Relaxed structures: Fm-3m NbN(100) on Pm-3m NdHg(110)

13 cells of NbN(100) on 6 of NdHg(110), with [05-1] along [1-10]; the film is strained by +1.5% and −4.3% in the plane and +0.8% along its normal. The learned potential PET-MAD placed the film on the substrate, for up to three pairs of terminations. DFT then relaxed up to 6 Å on each side of the interface, with the rest of the substrate held and the rest of the film rigid, and the same atoms of each slab alone.

The interface (30 Hg, 78 N, 78 Nb and 30 Nd atoms), relaxed in r2SCAN+rVV10:
216
Lattice="0 10.7481 0 -11.4001 0 0 0 0 38.4" pbc="T T F"
Nd -7.604 5.356 6.569
Nd -3.804 5.356 6.569
Nd -0.004 5.356 6.569
Nd -7.604 10.73 6.569
Nd -3.804 10.73 6.569
Nd -0.004 10.73 6.569
Hg -9.504 2.67 6.814
Hg -5.704 2.67 6.814
Hg -1.904 2.67 6.814
Hg -9.504 8.044 6.814
Hg -5.704 8.044 6.814
Hg -1.904 8.044 6.814
Hg -9.491 5.372 9.265
Hg -5.691 5.372 9.265
Hg -1.891 5.372 9.265
Hg -9.491 10.747 9.265
Hg -5.691 10.747 9.265
Hg -1.891 10.747 9.265
Nd -7.599 2.682 9.549
Nd -3.799 2.682 9.549
Nd 0.001 2.682 9.549
Nd -7.599 8.056 9.549
Nd -3.799 8.056 9.549
Nd 0.001 8.056 9.549
Nd -7.6 0 12.274
Nd -3.8 0 12.274
Nd 0 0 12.274
Hg -9.5 2.687 12.274
Hg -5.7 2.687 12.274
Hg -1.9 2.687 12.274
Nd -7.6 5.374 12.274
Nd -3.8 5.374 12.274
Nd 0 5.374 12.274
Hg -9.5 8.061 12.274
Hg -5.7 8.061 12.274
Hg -1.9 8.061 12.274
Hg -9.5 0.01 14.845
Hg -1.989 0.075 14.922
Nd -11.392 2.682 14.91
Hg -1.866 5.301 14.881
Hg -9.517 5.397 14.915
Hg -5.717 5.472 14.86
Nd -7.618 8.094 14.927
Hg -5.624 10.693 14.918
Nd -7.573 2.708 14.956
Nd -3.86 2.71 14.986
Nd -3.736 8.064 14.953
Nd -0.019 8.057 14.964
Hg -1.873 2.63 17.418
Hg -5.73 8.12 17.416
Hg -9.583 2.744 17.468
Nd -0.053 10.597 17.542
Nd -7.536 0.18 17.603
Nd -3.802 5.395 17.575
Hg -9.402 8.066 17.586
Hg -5.591 2.708 17.734
Nd -7.636 5.253 17.684
Hg -1.949 8.04 17.701
Nd -11.329 5.52 17.752
Nd -3.817 10.713 17.841
N -0.196 10.4 20.049
N -7.383 0.355 20.146
N -9.935 1.998 20.088
N -1.016 3.81 20.056
N -8.015 4.602 20.083
N -3.796 5.382 20.102
N -6.476 6.944 20.094
N -4.495 9.632 20.093
N -2.906 1.165 20.181
N -10.884 6.14 20.215
Nb -0.689 1.791 20.289
Nb -7.831 2.508 20.326
Nb -10.131 4.074 20.317
Nb -4.317 7.543 20.293
Nb -6.664 9.013 20.292
Nb -5.324 0.828 20.408
Nb -3.202 3.248 20.351
Nb -5.841 4.956 20.4
Nb -1.738 5.728 20.406
Nb -8.761 6.616 20.36
Nb -11.172 8.272 20.369
N -8.938 8.658 20.354
Nb -2.188 9.892 20.385
Nb -9.53 10.661 20.38
N -5.515 2.879 20.492
N -2.037 7.829 20.494
Nb -1.231 3.67 22.313
Nb -8.243 4.548 22.316
Nb -6.332 7.001 22.344
Nb -4.729 9.494 22.283
Nb -7.191 0.437 22.41
Nb -2.777 1.242 22.378
Nb -9.936 2.027 22.364
Nb -3.767 5.371 22.394
Nb -10.667 6.228 22.424
Nb -0.302 10.303 22.352
N -7.82 2.477 22.538
N -10.414 4.114 22.542
Nb -9.165 8.597 22.504
N -6.899 9.068 22.536
N -4.952 0.799 22.61
N -0.656 1.63 22.559
Nb -5.676 2.781 22.619
N -3.424 3.274 22.56
N -5.99 4.907 22.575
N -1.504 5.756 22.578
N -8.477 6.606 22.606
N -4.268 7.439 22.56
Nb -2.171 7.772 22.641
N -11.359 8.22 22.58
N -2.509 9.882 22.571
N -9.435 10.717 22.552
N -1.041 3.667 24.605
N -8.247 4.513 24.616
N -4.642 9.455 24.596
N -0.361 10.3 24.641
N -7.28 0.389 24.703
N -2.804 1.23 24.683
N -9.81 2.038 24.655
N -3.854 5.335 24.684
N -10.754 6.19 24.716
N -6.291 6.998 24.656
N -8.86 8.656 24.719
Nb -7.586 2.499 24.825
N -5.366 2.873 24.788
Nb -6.114 4.872 24.841
Nb -1.627 5.706 24.848
Nb -4.067 7.429 24.844
N -1.859 7.836 24.809
Nb -11.044 8.309 24.825
Nb -2.566 9.866 24.836
Nb -9.576 10.661 24.85
Nb -4.989 0.784 24.883
Nb -0.557 1.63 24.894
Nb -3.155 3.342 24.853
Nb -10.35 4.107 24.867
Nb -8.432 6.598 24.894
Nb -6.711 9.095 24.868
Nb -7.351 0.378 26.981
N -5.159 0.79 26.982
Nb -2.967 1.205 26.981
N -0.774 1.617 26.982
Nb -9.982 2.032 26.981
N -7.79 2.443 26.982
Nb -5.597 2.859 26.981
N -3.405 3.27 26.982
Nb -1.213 3.686 26.981
N -10.421 4.097 26.982
Nb -8.228 4.512 26.981
N -6.036 4.924 26.982
Nb -3.843 5.339 26.981
N -1.651 5.75 26.982
Nb -10.859 6.166 26.981
N -8.667 6.577 26.982
Nb -6.474 6.993 26.981
N -4.282 7.404 26.982
Nb -2.09 7.819 26.981
N -11.297 8.231 26.982
Nb -9.105 8.646 26.981
N -6.913 9.058 26.982
Nb -4.72 9.473 26.981
N -2.528 9.884 26.982
Nb -0.336 10.3 26.981
N -9.543 10.711 26.982
N -7.338 0.382 29.151
N -2.953 1.208 29.151
N -9.969 2.035 29.151
N -5.584 2.862 29.151
N -1.199 3.689 29.151
N -8.215 4.516 29.151
N -3.83 5.342 29.151
N -10.846 6.169 29.151
N -6.461 6.996 29.151
N -2.076 7.823 29.151
N -9.092 8.649 29.151
N -4.707 9.476 29.151
N -0.323 10.303 29.151
Nb -5.148 0.797 29.361
Nb -0.763 1.623 29.361
Nb -7.779 2.45 29.361
Nb -3.394 3.277 29.361
Nb -10.41 4.104 29.361
Nb -6.025 4.931 29.361
Nb -1.64 5.757 29.361
Nb -8.656 6.584 29.361
Nb -4.271 7.411 29.361
Nb -11.286 8.238 29.361
Nb -6.902 9.064 29.361
Nb -2.517 9.891 29.361
Nb -9.533 10.718 29.361
Nb -7.346 0.381 31.284
Nb -2.961 1.208 31.284
Nb -9.977 2.035 31.284
Nb -5.592 2.861 31.284
Nb -1.207 3.688 31.284
Nb -8.223 4.515 31.284
Nb -3.838 5.342 31.284
Nb -10.854 6.169 31.284
Nb -6.469 6.995 31.284
Nb -2.084 7.822 31.284
Nb -9.1 8.649 31.284
Nb -4.715 9.476 31.284
Nb -0.33 10.303 31.284
N -5.152 0.794 31.578
N -0.768 1.621 31.578
N -7.783 2.447 31.578
N -3.398 3.274 31.578
N -10.414 4.101 31.578
N -6.029 4.928 31.578
N -1.645 5.754 31.578
N -8.66 6.581 31.578
N -4.275 7.408 31.578
N -11.291 8.235 31.578
N -6.906 9.062 31.578
N -2.522 9.888 31.578
N -9.537 10.715 31.578

The strained slab of Fm-3m NbN(100) alone (78 N and 78 Nb atoms), relaxed in r2SCAN+rVV10:
156
Lattice="0 10.7481 0 -11.4001 0 0 0 0 25.6" pbc="T T F"
N -9.593 2.245 7.008
N -7.828 4.737 6.969
N -3.521 5.537 7.02
N -6.083 7.21 7.035
N -4.286 9.707 7.029
N -11.363 10.517 6.966
N -7.032 0.572 7.072
N -2.603 1.417 7.131
N -5.209 3.065 7.125
N -0.781 3.916 7.076
N -10.504 6.372 7.143
N -1.706 8.025 7.063
N -8.703 8.862 7.112
Nb -9.244 0.16 7.368
Nb -4.865 0.983 7.405
Nb -0.344 1.846 7.388
Nb -7.442 2.664 7.387
Nb -2.963 3.498 7.408
Nb -9.949 4.325 7.377
Nb -5.696 5.128 7.368
Nb -1.375 5.944 7.391
Nb -8.254 6.798 7.405
Nb -3.896 7.628 7.383
Nb -10.923 8.455 7.406
Nb -6.449 9.281 7.394
Nb -2.082 10.109 7.373
Nb -9.703 2.231 9.33
Nb -7.894 4.702 9.331
Nb -3.434 5.568 9.347
Nb -6.136 7.21 9.344
Nb -4.437 9.654 9.343
Nb -11.385 10.498 9.33
Nb -6.9 0.638 9.365
Nb -2.535 1.463 9.376
Nb -5.407 3.002 9.389
Nb -0.977 3.85 9.364
Nb -10.4 6.442 9.383
Nb -1.88 7.989 9.36
Nb -8.903 8.793 9.381
N -9.16 0.167 9.477
N -4.705 1.001 9.542
N -7.569 2.631 9.545
N -3.187 3.472 9.533
N -10.121 4.318 9.491
N -5.675 5.123 9.479
N -1.221 5.962 9.514
N -11.099 8.423 9.544
N -6.657 9.27 9.515
N -2.211 10.096 9.487
N -0.41 1.813 9.564
N -8.252 6.778 9.569
N -4.016 7.592 9.553
N -6.946 0.589 11.605
N -2.547 1.421 11.616
N -9.586 2.248 11.584
N -5.217 3.07 11.616
N -0.829 3.894 11.613
N -7.835 4.724 11.586
N -3.441 5.553 11.595
N -10.444 6.377 11.619
N -6.065 7.208 11.594
N -1.706 8.034 11.6
N -8.725 8.857 11.619
N -4.331 9.682 11.602
N -11.34 10.514 11.584
Nb -10.902 8.444 11.848
Nb -9.113 0.189 11.853
Nb -4.709 1.009 11.863
Nb -0.318 1.834 11.878
Nb -7.386 2.656 11.854
Nb -3.004 3.488 11.853
Nb -10 4.318 11.856
Nb -5.605 5.148 11.856
Nb -1.211 5.974 11.855
Nb -8.206 6.797 11.874
Nb -3.853 7.619 11.866
Nb -6.503 9.277 11.853
Nb -2.101 10.108 11.857
N -9.544 0.122 13.931
Nb -7.352 0.537 13.93
N -5.16 0.949 13.931
Nb -2.967 1.364 13.93
N -0.775 1.776 13.931
Nb -9.983 2.191 13.93
N -7.79 2.602 13.931
Nb -5.598 3.018 13.93
N -3.406 3.429 13.931
Nb -1.214 3.844 13.93
N -10.421 4.256 13.931
Nb -8.229 4.671 13.93
N -6.037 5.083 13.931
Nb -3.844 5.498 13.93
N -1.652 5.91 13.931
Nb -10.86 6.325 13.93
N -8.667 6.736 13.931
Nb -6.475 7.152 13.93
N -4.283 7.563 13.931
Nb -2.09 7.978 13.93
N -11.298 8.39 13.931
Nb -9.106 8.805 13.93
N -6.913 9.217 13.931
Nb -4.721 9.632 13.93
N -2.529 10.043 13.931
Nb -0.337 10.459 13.93
N -7.339 0.541 16.1
N -2.954 1.367 16.1
N -9.97 2.194 16.1
N -5.585 3.021 16.1
N -1.2 3.848 16.1
N -8.216 4.675 16.1
N -3.831 5.501 16.1
N -10.846 6.328 16.1
N -6.462 7.155 16.1
N -2.077 7.982 16.1
N -9.093 8.809 16.1
N -4.708 9.635 16.1
N -0.323 10.462 16.1
Nb -9.533 0.129 16.31
Nb -5.149 0.956 16.31
Nb -0.764 1.782 16.31
Nb -7.78 2.609 16.31
Nb -3.395 3.436 16.31
Nb -10.41 4.263 16.31
Nb -6.026 5.09 16.31
Nb -1.641 5.916 16.31
Nb -8.656 6.743 16.31
Nb -4.272 7.57 16.31
Nb -11.287 8.397 16.31
Nb -6.903 9.223 16.31
Nb -2.518 10.05 16.31
Nb -7.347 0.54 18.233
Nb -2.962 1.367 18.233
Nb -9.977 2.194 18.233
Nb -5.593 3.02 18.233
Nb -1.208 3.847 18.233
Nb -8.224 4.674 18.233
Nb -3.839 5.501 18.233
Nb -10.854 6.328 18.233
Nb -6.47 7.154 18.233
Nb -2.085 7.981 18.233
Nb -9.101 8.808 18.233
Nb -4.716 9.635 18.233
Nb -0.331 10.461 18.233
N -9.538 0.126 18.527
N -5.153 0.953 18.527
N -0.768 1.78 18.527
N -7.784 2.606 18.527
N -3.399 3.433 18.527
N -10.415 4.26 18.527
N -6.03 5.087 18.527
N -1.645 5.913 18.527
N -8.661 6.74 18.527
N -4.276 7.567 18.527
N -11.292 8.394 18.527
N -6.907 9.22 18.527
N -2.522 10.047 18.527
